Relaxed structures from a DFT study of a neutral Ga atom on Al's site in H-covered AlN(0001)-2×2 with N adatoms

They can include metastable forms, forms that only their symmetry keeps from distorting, and reference structures, such as a clean host or a free molecule. Many lattices were held, and may come from another functional. Learned potentials proposed many of the starting structures, and made any amorphous part.

A slab (59 Al, 3 B, 9 F, 1 Ga, 15 H and 63 N atoms), relaxed in r2SCAN+rVV10 with the first 45 atoms held:
150
Lattice="10.7519 0 0 -5.3759 9.3114 0 0 0 27.5" pbc="T T F"
F 0.502 0.077 6
F 2.504 1.078 6
F 7.746 1.948 6
F 5.878 3.181 6
F 7.88 4.182 6
F 2.37 5.052 6
F 0.502 6.285 6
F 2.504 7.286 6
F -3.006 8.156 6
B 1.792 0 6.457
B 7.168 3.104 6.457
B 1.792 6.208 6.457
H 7.168 0 6.987
H -0.896 1.552 6.987
H 4.48 1.552 6.987
H 1.792 3.104 6.987
H -0.896 4.656 6.987
H 4.48 4.656 6.987
H -3.584 6.208 6.987
H -0.896 7.76 6.987
H 4.48 7.76 6.987
N 1.792 0 7.997
N 7.168 0 7.997
N -0.896 1.552 7.997
N 4.48 1.552 7.997
N 1.792 3.104 7.997
N 7.168 3.104 7.997
N -0.896 4.656 7.997
N 4.48 4.656 7.997
N -3.584 6.208 7.997
N 1.792 6.208 7.997
N -0.896 7.76 7.997
N 4.48 7.76 7.997
Al 3.584 0 8.585
Al 8.96 0 8.585
Al 0.896 1.552 8.585
Al 6.272 1.552 8.585
Al -1.792 3.104 8.585
Al 3.584 3.104 8.585
Al 0.896 4.656 8.585
Al 6.272 4.656 8.585
Al -1.792 6.208 8.585
Al 3.584 6.208 8.585
Al -4.48 7.76 8.585
Al 0.896 7.76 8.585
N 3.592 0 10.468
N 8.96 0 10.461
N 6.269 1.545 10.468
N 0.892 1.558 10.476
N -1.784 3.104 10.468
N 3.584 3.104 10.461
N 0.893 4.649 10.468
N 6.268 4.662 10.476
N -1.792 6.208 10.461
N 3.592 6.207 10.468
N 0.892 7.766 10.476
N 6.269 7.753 10.468
Al 7.169 0.004 11.093
Al 4.481 1.55 11.086
Al 9.852 1.554 11.093
Al 1.793 3.108 11.093
Al 7.171 3.1 11.075
Al -0.895 4.654 11.086
Al 4.476 4.657 11.093
Al -3.583 6.211 11.093
Al 1.795 6.203 11.074
Al -0.9 7.761 11.093
Al 4.481 7.758 11.086
Al -3.582 9.307 11.075
N 7.174 0.008 12.973
N 4.48 1.553 12.959
N 9.846 1.551 12.973
N 1.798 3.112 12.973
N 7.173 3.096 12.963
N -0.896 4.657 12.959
N 4.471 4.655 12.973
N -3.578 6.215 12.973
N 1.797 6.2 12.963
N -0.905 7.758 12.973
N 4.48 7.761 12.959
N -3.579 9.303 12.963
Al 3.589 0.012 13.591
Al 0.897 1.55 13.55
Al 6.259 1.554 13.592
Al -1.786 3.116 13.592
Al 3.591 3.092 13.596
Al 0.883 4.657 13.591
Al 6.273 4.654 13.55
Al -1.784 6.195 13.596
Al 3.59 6.22 13.591
Al 0.897 7.758 13.55
Al 6.259 7.761 13.592
Al 3.591 9.299 13.596
N 0.897 1.551 15.405
N 6.273 4.655 15.405
N 0.897 7.759 15.405
N 3.597 0.023 15.482
N 6.246 1.553 15.482
N -1.779 3.127 15.482
N 3.598 3.081 15.484
N 0.871 4.657 15.481
N -1.778 6.185 15.485
N 3.597 6.231 15.482
N 6.247 7.76 15.482
N 3.597 9.289 15.484
Al 1.783 0.016 16.038
Al -0.877 1.552 16.038
Al 1.783 3.088 16.036
Al 7.161 3.116 16.037
Al 4.495 4.656 16.035
Al 1.785 6.221 16.036
Al 7.161 6.195 16.036
Al -0.881 7.76 16.036
Al 1.785 9.299 16.036
Al 4.479 1.552 16.205
Al -0.894 4.654 16.206
Al 4.481 7.76 16.206
N 1.789 0.007 17.876
N -0.888 1.552 17.875
N 1.789 3.099 17.873
N 7.145 3.135 17.88
N 4.52 4.661 17.879
N 1.777 6.245 17.879
N 7.153 6.172 17.88
N -0.857 7.756 17.879
N 1.768 9.281 17.88
N 4.48 1.553 18.332
N -0.895 4.656 18.332
N 4.481 7.76 18.332
Al 6.273 4.656 18.513
Al 0.896 7.76 18.513
Al 8.858 0.159 18.639
Ga 0.898 1.554 18.62
Al 6.456 1.553 18.639
Al 8.859 2.945 18.64
Al 3.498 3.273 18.638
Al 1.086 4.666 18.638
Al 3.493 6.049 18.638
Al -1.883 6.368 18.638
Al -4.29 7.75 18.639
Al -1.878 9.144 18.639
N 8.061 1.552 19.832
N 2.691 4.66 19.831
N -2.685 7.756 19.832
H 6.272 4.656 20.145
H 0.897 7.76 20.145
H 0.899 1.556 20.203
H 8.044 1.551 20.846
H 2.7 4.674 20.845
H -2.676 7.74 20.846

A slab (59 Al, 3 B, 9 F, 1 Ga, 15 H and 63 N atoms), relaxed in r2SCAN+rVV10 with the first 45 atoms held:
150
Lattice="10.7519 0 0 -5.3759 9.3114 0 0 0 27.5" pbc="T T F"
F 0.502 0.077 6
F 2.504 1.078 6
F 7.746 1.948 6
F 5.878 3.181 6
F 7.88 4.182 6
F 2.37 5.052 6
F 0.502 6.285 6
F 2.504 7.286 6
F -3.006 8.156 6
B 1.792 0 6.457
B 7.168 3.104 6.457
B 1.792 6.208 6.457
H 7.168 0 6.987
H -0.896 1.552 6.987
H 4.48 1.552 6.987
H 1.792 3.104 6.987
H -0.896 4.656 6.987
H 4.48 4.656 6.987
H -3.584 6.208 6.987
H -0.896 7.76 6.987
H 4.48 7.76 6.987
N 1.792 0 7.997
N 7.168 0 7.997
N -0.896 1.552 7.997
N 4.48 1.552 7.997
N 1.792 3.104 7.997
N 7.168 3.104 7.997
N -0.896 4.656 7.997
N 4.48 4.656 7.997
N -3.584 6.208 7.997
N 1.792 6.208 7.997
N -0.896 7.76 7.997
N 4.48 7.76 7.997
Al 3.584 0 8.585
Al 8.96 0 8.585
Al 0.896 1.552 8.585
Al 6.272 1.552 8.585
Al -1.792 3.104 8.585
Al 3.584 3.104 8.585
Al 0.896 4.656 8.585
Al 6.272 4.656 8.585
Al -1.792 6.208 8.585
Al 3.584 6.208 8.585
Al -4.48 7.76 8.585
Al 0.896 7.76 8.585
N 3.592 0 10.468
N 8.96 0 10.461
N 6.269 1.545 10.468
N 0.892 1.558 10.476
N -1.784 3.103 10.467
N 3.584 3.104 10.461
N 0.893 4.648 10.468
N 6.268 4.662 10.477
N -1.792 6.207 10.461
N 3.592 6.207 10.468
N 0.892 7.766 10.476
N 6.269 7.752 10.467
Al 7.169 0.004 11.092
Al 4.481 1.551 11.087
Al 9.852 1.554 11.093
Al 1.793 3.107 11.094
Al 7.171 3.1 11.075
Al -0.895 4.654 11.086
Al 4.476 4.656 11.094
Al -3.584 6.211 11.093
Al 1.795 6.203 11.074
Al -0.9 7.761 11.092
Al 4.482 7.758 11.086
Al -3.582 9.307 11.075
N 7.174 0.008 12.972
N 4.479 1.553 12.961
N 9.847 1.551 12.973
N 1.799 3.112 12.975
N 7.173 3.096 12.963
N -0.897 4.656 12.958
N 4.47 4.653 12.975
N -3.579 6.215 12.973
N 1.797 6.2 12.962
N -0.906 7.758 12.972
N 4.48 7.76 12.958
N -3.58 9.303 12.963
Al 0.897 7.758 13.548
Al 3.588 0.011 13.59
Al 0.897 1.55 13.551
Al 6.26 1.554 13.59
Al -1.787 3.116 13.592
Al 3.591 3.091 13.602
Al 0.883 4.658 13.59
Al 6.273 4.654 13.551
Al -1.785 6.195 13.595
Al 3.589 6.22 13.59
Al 6.259 7.761 13.592
Al 3.592 9.299 13.595
N 0.897 1.552 15.405
N 6.272 4.654 15.405
N 0.896 7.76 15.403
N 3.596 0.02 15.48
N 6.248 1.551 15.48
N -1.78 3.127 15.482
N 3.597 3.081 15.496
N 0.869 4.658 15.48
N -1.78 6.184 15.482
N 3.596 6.232 15.48
N 6.246 7.761 15.482
N 3.599 9.289 15.482
Al 1.786 0.014 16.038
Al -0.881 1.552 16.035
Al 1.781 3.093 16.04
Al 7.16 3.116 16.038
Al 4.495 4.66 16.04
Al 1.784 6.221 16.035
Al 7.16 6.195 16.035
Al -0.881 7.757 16.034
Al 1.787 9.298 16.033
Al 4.484 1.545 16.204
Al -0.896 4.656 16.206
Al 4.48 7.76 16.206
N 1.777 0.034 17.882
N -0.864 1.552 17.877
N 1.728 3.079 17.883
N 7.146 3.134 17.882
N 4.534 4.699 17.883
N 1.773 6.242 17.876
N 7.153 6.18 17.877
N -0.859 7.752 17.875
N 1.781 9.276 17.875
N 4.511 1.498 18.316
N -0.903 4.658 18.328
N 4.482 7.767 18.328
Al 0.886 1.546 18.521
Al 6.282 4.662 18.521
Al 0.895 7.761 18.509
Al 8.87 0.161 18.637
Al 6.474 1.544 18.64
Al 8.867 2.942 18.638
Al 1.07 4.668 18.643
Al 3.487 6.063 18.643
Al -1.886 6.366 18.637
Al -4.293 7.76 18.638
Al -1.886 9.133 18.64
Ga 3.506 3.239 18.67
N 8.069 1.549 19.825
N 2.657 4.71 19.849
N -2.687 7.754 19.825
H 0.893 7.766 20.14
H 0.879 1.532 20.151
H 6.299 4.66 20.151
H 8.067 1.548 20.839
H -2.686 7.755 20.839
H 2.683 4.666 20.862

A slab (59 Al, 3 B, 9 F, 1 Ga, 15 H and 63 N atoms), relaxed in r2SCAN+rVV10 with the first 45 atoms held:
150
Lattice="10.7519 0 0 -5.3759 9.3114 0 0 0 27.5" pbc="T T F"
F 0.502 0.077 6
F 2.504 1.078 6
F 7.746 1.948 6
F 5.878 3.181 6
F 7.88 4.182 6
F 2.37 5.052 6
F 0.502 6.285 6
F 2.504 7.286 6
F -3.006 8.156 6
B 1.792 0 6.457
B 7.168 3.104 6.457
B 1.792 6.208 6.457
H 7.168 0 6.987
H -0.896 1.552 6.987
H 4.48 1.552 6.987
H 1.792 3.104 6.987
H -0.896 4.656 6.987
H 4.48 4.656 6.987
H -3.584 6.208 6.987
H -0.896 7.76 6.987
H 4.48 7.76 6.987
N 1.792 0 7.997
N 7.168 0 7.997
N -0.896 1.552 7.997
N 4.48 1.552 7.997
N 1.792 3.104 7.997
N 7.168 3.104 7.997
N -0.896 4.656 7.997
N 4.48 4.656 7.997
N -3.584 6.208 7.997
N 1.792 6.208 7.997
N -0.896 7.76 7.997
N 4.48 7.76 7.997
Al 3.584 0 8.585
Al 8.96 0 8.585
Al 0.896 1.552 8.585
Al 6.272 1.552 8.585
Al -1.792 3.104 8.585
Al 3.584 3.104 8.585
Al 0.896 4.656 8.585
Al 6.272 4.656 8.585
Al -1.792 6.208 8.585
Al 3.584 6.208 8.585
Al -4.48 7.76 8.585
Al 0.896 7.76 8.585
N 3.591 0 10.468
N 8.96 0.001 10.461
N 6.269 1.545 10.468
N 0.891 1.558 10.476
N -1.784 3.104 10.468
N 3.584 3.104 10.462
N 0.892 4.65 10.468
N 6.268 4.663 10.476
N -1.793 6.207 10.461
N 3.591 6.208 10.468
N 0.892 7.766 10.475
N 6.268 7.752 10.468
Al 7.169 0.003 11.092
Al 4.481 1.55 11.087
Al 9.852 1.554 11.095
Al 1.791 3.108 11.092
Al 7.171 3.101 11.074
Al -0.895 4.654 11.087
Al 4.477 4.659 11.092
Al -3.584 6.212 11.095
Al 1.794 6.204 11.076
Al -0.899 7.76 11.092
Al 4.481 7.758 11.087
Al -3.583 9.307 11.074
N 7.175 0.006 12.971
N 4.479 1.553 12.962
N 9.846 1.551 12.976
N 1.795 3.112 12.971
N 7.174 3.098 12.961
N -0.897 4.657 12.96
N 4.471 4.657 12.971
N -3.578 6.216 12.976
N 1.796 6.2 12.965
N -0.905 7.757 12.971
N 4.479 7.761 12.96
N -3.582 9.304 12.961
Al 3.587 0.009 13.584
Al 0.898 1.551 13.553
Al 6.263 1.554 13.584
Al -1.787 3.117 13.593
Al 3.589 3.095 13.589
Al 0.882 4.657 13.593
Al 6.272 4.654 13.553
Al -1.785 6.196 13.598
Al 3.589 6.22 13.593
Al 0.896 7.759 13.553
Al 6.258 7.761 13.593
Al 3.591 9.299 13.598
N 0.898 1.552 15.41
N 6.271 4.654 15.409
N 0.895 7.761 15.409
N 6.288 1.553 15.469
N -1.776 3.128 15.485
N 3.576 3.118 15.471
N 0.867 4.659 15.484
N -1.779 6.182 15.487
N 3.596 6.234 15.484
N 6.243 7.758 15.485
N -1.8 9.298 15.469
N 3.6 9.288 15.487
Al 1.779 0.009 16.044
Al -0.881 1.553 16.038
Al 1.778 3.095 16.043
Al 7.166 3.12 16.044
Al 4.495 4.663 16.043
Al 1.784 6.221 16.038
Al 7.16 6.195 16.038
Al -0.882 7.753 16.043
Al 1.79 9.296 16.043
Ga 4.479 1.553 16.243
Al -0.896 4.656 16.209
Al 4.48 7.759 16.209
N 1.779 0.031 17.888
N -0.857 1.552 17.881
N 1.779 3.073 17.887
N 7.148 3.131 17.888
N 4.514 4.652 17.887
N 1.773 6.242 17.881
N 7.148 6.174 17.881
N -0.862 7.765 17.887
N 1.771 9.285 17.887
N -0.896 4.656 18.329
N 4.48 7.76 18.329
N 4.48 1.553 18.432
Al 0.898 1.553 18.517
Al 6.271 4.654 18.517
Al 0.895 7.762 18.517
Al 8.868 0.163 18.641
Al 8.869 2.941 18.641
Al 1.083 4.659 18.641
Al 3.489 6.048 18.641
Al -1.887 6.369 18.641
Al -4.293 7.757 18.642
Al 6.465 1.553 18.668
Al 3.488 3.271 18.668
Al -1.889 9.145 18.669
N 8.075 1.552 19.834
N 2.683 4.666 19.834
N -2.693 7.75 19.834
H 0.894 1.553 20.148
H 6.273 4.659 20.148
H 0.898 7.757 20.148
H 8.086 1.552 20.848
H 2.678 4.674 20.848
H -2.698 7.74 20.848

A slab (59 Al, 3 B, 9 F, 1 Ga, 15 H and 63 N atoms), relaxed in r2SCAN+rVV10 with the first 45 atoms held:
150
Lattice="10.7519 0 0 -5.3759 9.3114 0 0 0 27.5" pbc="T T F"
F 0.502 0.077 6
F 2.504 1.078 6
F 7.746 1.948 6
F 5.878 3.181 6
F 7.88 4.182 6
F 2.37 5.052 6
F 0.502 6.285 6
F 2.504 7.286 6
F -3.006 8.156 6
B 1.792 0 6.457
B 7.168 3.104 6.457
B 1.792 6.208 6.457
H 7.168 0 6.987
H -0.896 1.552 6.987
H 4.48 1.552 6.987
H 1.792 3.104 6.987
H -0.896 4.656 6.987
H 4.48 4.656 6.987
H -3.584 6.208 6.987
H -0.896 7.76 6.987
H 4.48 7.76 6.987
N 1.792 0 7.997
N 7.168 0 7.997
N -0.896 1.552 7.997
N 4.48 1.552 7.997
N 1.792 3.104 7.997
N 7.168 3.104 7.997
N -0.896 4.656 7.997
N 4.48 4.656 7.997
N -3.584 6.208 7.997
N 1.792 6.208 7.997
N -0.896 7.76 7.997
N 4.48 7.76 7.997
Al 3.584 0 8.585
Al 8.96 0 8.585
Al 0.896 1.552 8.585
Al 6.272 1.552 8.585
Al -1.792 3.104 8.585
Al 3.584 3.104 8.585
Al 0.896 4.656 8.585
Al 6.272 4.656 8.585
Al -1.792 6.208 8.585
Al 3.584 6.208 8.585
Al -4.48 7.76 8.585
Al 0.896 7.76 8.585
N 3.592 -0.001 10.467
N 8.96 0 10.461
N 6.269 1.545 10.468
N 0.892 1.558 10.477
N -1.785 3.104 10.467
N 3.584 3.104 10.462
N 0.893 4.649 10.468
N 6.268 4.662 10.476
N -1.792 6.208 10.461
N 3.592 6.208 10.467
N 0.892 7.766 10.476
N 6.268 7.752 10.467
Al 7.168 0.004 11.093
Al 4.482 1.55 11.085
Al 9.851 1.554 11.091
Al 1.793 3.108 11.095
Al 7.17 3.1 11.076
Al -0.896 4.654 11.085
Al 4.477 4.658 11.093
Al -3.584 6.211 11.094
Al 1.795 6.204 11.074
Al -0.9 7.761 11.094
Al 4.481 7.758 11.087
Al -3.581 9.306 11.073
N 7.174 0.008 12.973
N 4.481 1.552 12.957
N 9.843 1.551 12.97
N 1.798 3.112 12.977
N 7.172 3.097 12.965
N -0.899 4.658 12.957
N 4.471 4.656 12.972
N -3.578 6.216 12.973
N 1.797 6.202 12.962
N -0.905 7.759 12.975
N 4.479 7.761 12.96
N -3.578 9.301 12.96
Al 0.895 1.547 13.542
Al 3.589 0.013 13.592
Al 6.26 1.553 13.592
Al -1.786 3.117 13.592
Al 3.594 3.092 13.593
Al 0.881 4.661 13.589
Al 6.273 4.655 13.552
Al -1.786 6.196 13.597
Al 3.589 6.22 13.592
Al 0.897 7.759 13.552
Al 6.259 7.761 13.592
Al 3.59 9.3 13.596
N 0.872 1.51 15.391
N 6.277 4.658 15.408
N 0.896 7.765 15.408
N 3.597 0.025 15.484
N 6.252 1.551 15.483
N -1.778 3.128 15.484
N 3.644 3.08 15.478
N 0.845 4.696 15.475
N -1.783 6.19 15.486
N 3.596 6.23 15.485
N 6.245 7.756 15.483
N 3.593 9.286 15.486
Al 1.786 0.004 16.04
Al -0.89 1.549 16.039
Al 7.162 3.117 16.038
Al 4.503 4.662 16.042
Al 1.785 6.231 16.043
Al 7.16 6.196 16.039
Al -0.881 7.762 16.037
Al 1.785 9.3 16.039
Ga 1.783 3.089 16.059
Al 4.49 1.548 16.212
Al -0.905 4.662 16.213
Al 4.48 7.76 16.207
N 1.777 0.034 17.881
N -0.86 1.556 17.881
N 7.151 3.138 17.882
N 4.516 4.66 17.886
N 1.777 6.242 17.886
N 7.15 6.179 17.883
N -0.859 7.763 17.881
N 1.775 9.282 17.883
N 1.771 3.07 17.959
N 4.485 1.555 18.338
N -0.896 4.662 18.338
N 4.483 7.765 18.33
Al 0.886 1.536 18.537
Al 6.274 4.658 18.516
Al 0.896 7.763 18.516
Al 8.867 0.166 18.642
Al 6.462 1.555 18.644
Al 8.868 2.946 18.643
Al 3.495 6.055 18.645
Al -1.885 6.375 18.643
Al -4.291 7.762 18.642
Al -1.884 9.153 18.643
Al 3.503 3.275 18.668
Al 1.084 4.671 18.668
N 8.066 1.555 19.829
N 2.702 4.68 19.848
N -2.686 7.763 19.828
H 6.272 4.652 20.147
H 0.891 7.759 20.147
H 0.857 1.487 20.166
H 8.067 1.554 20.843
H -2.687 7.763 20.843
H 2.711 4.695 20.862

A slab (59 Al, 3 B, 9 F, 1 Ga, 15 H and 63 N atoms), relaxed in r2SCAN+rVV10 with the first 45 atoms held:
150
Lattice="10.7519 0 0 -5.3759 9.3114 0 0 0 27.5" pbc="T T F"
F 0.502 0.077 6
F 2.504 1.078 6
F 7.746 1.948 6
F 5.878 3.181 6
F 7.88 4.182 6
F 2.37 5.052 6
F 0.502 6.285 6
F 2.504 7.286 6
F -3.006 8.156 6
B 1.792 0 6.457
B 7.168 3.104 6.457
B 1.792 6.208 6.457
H 7.168 0 6.987
H -0.896 1.552 6.987
H 4.48 1.552 6.987
H 1.792 3.104 6.987
H -0.896 4.656 6.987
H 4.48 4.656 6.987
H -3.584 6.208 6.987
H -0.896 7.76 6.987
H 4.48 7.76 6.987
N 1.792 0 7.997
N 7.168 0 7.997
N -0.896 1.552 7.997
N 4.48 1.552 7.997
N 1.792 3.104 7.997
N 7.168 3.104 7.997
N -0.896 4.656 7.997
N 4.48 4.656 7.997
N -3.584 6.208 7.997
N 1.792 6.208 7.997
N -0.896 7.76 7.997
N 4.48 7.76 7.997
Al 3.584 0 8.585
Al 8.96 0 8.585
Al 0.896 1.552 8.585
Al 6.272 1.552 8.585
Al -1.792 3.104 8.585
Al 3.584 3.104 8.585
Al 0.896 4.656 8.585
Al 6.272 4.656 8.585
Al -1.792 6.208 8.585
Al 3.584 6.208 8.585
Al -4.48 7.76 8.585
Al 0.896 7.76 8.585
N 8.96 0 10.462
N 6.271 1.545 10.466
N 0.891 1.556 10.474
N -1.784 3.104 10.469
N 3.584 3.104 10.464
N 0.891 4.651 10.466
N 6.271 4.662 10.475
N -1.792 6.208 10.462
N 3.59 6.21 10.466
N 0.892 7.766 10.478
N 6.269 7.753 10.469
N -1.785 9.309 10.466
Al 7.169 0.003 11.095
Al 4.483 1.546 11.08
Al 9.851 1.553 11.095
Al 1.788 3.108 11.087
Al 7.17 3.1 11.076
Al -0.896 4.655 11.087
Al 4.478 4.661 11.087
Al -3.583 6.212 11.095
Al 1.795 6.203 11.076
Al -0.9 7.76 11.095
Al 4.481 7.759 11.087
Al -3.582 9.308 11.076
N 4.503 1.512 12.947
N 7.178 0.004 12.976
N 9.841 1.55 12.976
N 1.751 3.112 12.96
N 7.171 3.096 12.967
N -0.902 4.659 12.961
N 4.492 4.695 12.961
N -3.575 6.219 12.976
N 1.797 6.199 12.967
N -0.905 7.753 12.976
N 4.481 7.766 12.962
N -3.579 9.305 12.967
Al 3.589 0.003 13.596
Al 0.889 1.547 13.556
Al 6.267 1.549 13.596
Al -1.788 3.116 13.594
Ga 3.592 3.09 13.617
Al 0.875 4.662 13.596
Al 6.28 4.659 13.556
Al -1.785 6.196 13.599
Al 3.589 6.229 13.597
Al 0.897 7.757 13.554
Al 6.259 7.762 13.594
Al 3.591 9.3 13.599
N 0.896 1.553 15.411
N 6.271 4.656 15.411
N 0.897 7.759 15.41
N 3.597 0.023 15.487
N 6.245 1.552 15.487
N -1.781 3.127 15.486
N 0.869 4.656 15.488
N -1.779 6.185 15.489
N 3.597 6.231 15.488
N 6.246 7.762 15.486
N 3.597 9.289 15.489
N 3.596 3.083 15.557
Al 1.786 0.014 16.043
Al -0.883 1.553 16.041
Al 7.159 3.117 16.043
Al 1.785 6.22 16.043
Al 7.16 6.197 16.041
Al -0.881 7.759 16.041
Al 1.785 9.299 16.041
Al 1.774 3.091 16.058
Al 4.5 4.664 16.058
Al 4.485 1.543 16.23
Al -0.898 4.656 16.213
Al 4.48 7.761 16.213
N 1.774 0.034 17.886
N -0.862 1.554 17.884
N 1.765 3.074 17.899
N 7.148 3.136 17.886
N 4.52 4.664 17.899
N 1.774 6.24 17.886
N 7.149 6.179 17.884
N -0.86 7.762 17.884
N 1.772 9.282 17.885
N 4.481 1.551 18.342
N -0.899 4.658 18.334
N 4.479 7.763 18.335
Al 0.892 1.55 18.524
Al 6.277 4.659 18.524
Al 0.895 7.761 18.517
Al 8.865 0.164 18.644
Al 6.46 1.553 18.648
Al 8.865 2.943 18.645
Al 3.488 3.27 18.648
Al -1.886 6.372 18.644
Al -4.293 7.761 18.645
Al -1.887 9.15 18.648
Al 1.08 4.66 18.651
Al 3.489 6.051 18.651
N 8.064 1.553 19.831
N 2.684 4.662 19.836
N -2.689 7.76 19.831
H 0.896 7.761 20.148
H 0.884 1.535 20.155
H 6.293 4.658 20.155
H 8.066 1.552 20.846
H -2.689 7.758 20.846
H 2.685 4.661 20.851

A slab (59 Al, 3 B, 9 F, 1 Ga, 15 H and 63 N atoms), relaxed in r2SCAN+rVV10 with the first 45 atoms held:
150
Lattice="10.7519 0 0 -5.3759 9.3114 0 0 0 27.5" pbc="T T F"
F 0.502 0.077 6
F 2.504 1.078 6
F 7.746 1.948 6
F 5.878 3.181 6
F 7.88 4.182 6
F 2.37 5.052 6
F 0.502 6.285 6
F 2.504 7.286 6
F -3.006 8.156 6
B 1.792 0 6.457
B 7.168 3.104 6.457
B 1.792 6.208 6.457
H 7.168 0 6.987
H -0.896 1.552 6.987
H 4.48 1.552 6.987
H 1.792 3.104 6.987
H -0.896 4.656 6.987
H 4.48 4.656 6.987
H -3.584 6.208 6.987
H -0.896 7.76 6.987
H 4.48 7.76 6.987
N 1.792 0 7.997
N 7.168 0 7.997
N -0.896 1.552 7.997
N 4.48 1.552 7.997
N 1.792 3.104 7.997
N 7.168 3.104 7.997
N -0.896 4.656 7.997
N 4.48 4.656 7.997
N -3.584 6.208 7.997
N 1.792 6.208 7.997
N -0.896 7.76 7.997
N 4.48 7.76 7.997
Al 3.584 0 8.585
Al 8.96 0 8.585
Al 0.896 1.552 8.585
Al 6.272 1.552 8.585
Al -1.792 3.104 8.585
Al 3.584 3.104 8.585
Al 0.896 4.656 8.585
Al 6.272 4.656 8.585
Al -1.792 6.208 8.585
Al 3.584 6.208 8.585
Al -4.48 7.76 8.585
Al 0.896 7.76 8.585
N 3.595 -0.001 10.466
N 6.269 1.545 10.469
N 0.892 1.558 10.479
N -1.786 3.106 10.466
N 3.587 3.104 10.459
N 0.892 4.651 10.466
N 6.268 4.662 10.477
N -1.792 6.208 10.463
N 3.592 6.207 10.469
N 6.268 7.75 10.466
N 0.892 7.766 10.477
N 3.583 9.309 10.46
Al 7.168 0.003 11.095
Al 4.481 1.55 11.087
Al 9.848 1.553 11.088
Al 1.795 3.112 11.087
Al 7.17 3.1 11.076
Al -0.895 4.654 11.087
Al 4.477 4.658 11.095
Al -3.584 6.21 11.095
Al 1.794 6.204 11.076
Al -0.899 7.76 11.095
Al 4.481 7.758 11.087
Al -3.579 9.303 11.068
N 7.168 0.006 12.976
N 4.478 1.553 12.962
N 9.797 1.551 12.961
N 7.167 3.098 12.966
N 1.823 3.155 12.96
N -0.896 4.656 12.962
N 4.475 4.659 12.976
N -3.576 6.21 12.976
N 1.798 6.205 12.966
N -0.901 7.754 12.976
N 4.48 7.762 12.962
N -3.554 9.261 12.95
Al 3.598 0.007 13.596
Ga 0.898 1.551 13.561
Al 6.259 1.553 13.594
Al -1.795 3.121 13.596
Al 3.6 3.097 13.6
Al 0.883 4.667 13.596
Al 6.273 4.654 13.555
Al -1.784 6.195 13.599
Al 3.59 6.22 13.594
Al 0.897 7.758 13.555
Al 6.26 7.751 13.596
Al 3.583 9.295 13.601
N 6.273 4.655 15.411
N 0.896 7.759 15.411
N 3.597 0.022 15.488
N 0.896 1.551 15.467
N 6.245 1.552 15.487
N -1.78 3.126 15.488
N 3.597 3.082 15.49
N 0.871 4.656 15.487
N -1.778 6.184 15.489
N 3.597 6.231 15.486
N 6.247 7.76 15.488
N 3.597 9.289 15.491
Al 7.16 3.116 16.043
Al 4.495 4.657 16.042
Al 1.785 6.221 16.042
Al 7.161 6.194 16.043
Al -0.881 7.759 16.042
Al 1.783 9.299 16.043
Al 1.79 0.005 16.055
Al -0.89 1.552 16.054
Al 1.789 3.099 16.054
Al 4.48 1.552 16.213
Al -0.895 4.655 16.213
Al 4.481 7.76 16.213
N 1.775 0.029 17.896
N -0.863 1.552 17.895
N 1.775 3.076 17.895
N 7.15 3.135 17.886
N 4.516 4.657 17.885
N 1.775 6.24 17.885
N 7.15 6.176 17.886
N -0.86 7.76 17.885
N 1.773 9.281 17.886
N 4.48 1.552 18.337
N -0.896 4.656 18.337
N 4.48 7.76 18.337
Al 0.896 1.552 18.522
Al 6.272 4.656 18.518
Al 0.896 7.76 18.518
Al 8.863 0.162 18.65
Al 6.458 1.553 18.646
Al 3.492 3.268 18.65
Al 3.491 6.047 18.645
Al -1.884 6.369 18.645
Al 8.864 2.942 18.651
Al 1.084 4.659 18.65
Al -4.292 7.757 18.651
Al -1.884 9.148 18.651
N 8.058 1.552 19.836
N 2.692 4.662 19.835
N -2.685 7.754 19.836
H 6.271 4.656 20.149
H 0.897 7.759 20.149
H 0.896 1.553 20.153
H 8.054 1.551 20.85
H 2.694 4.665 20.849
H -2.682 7.75 20.85
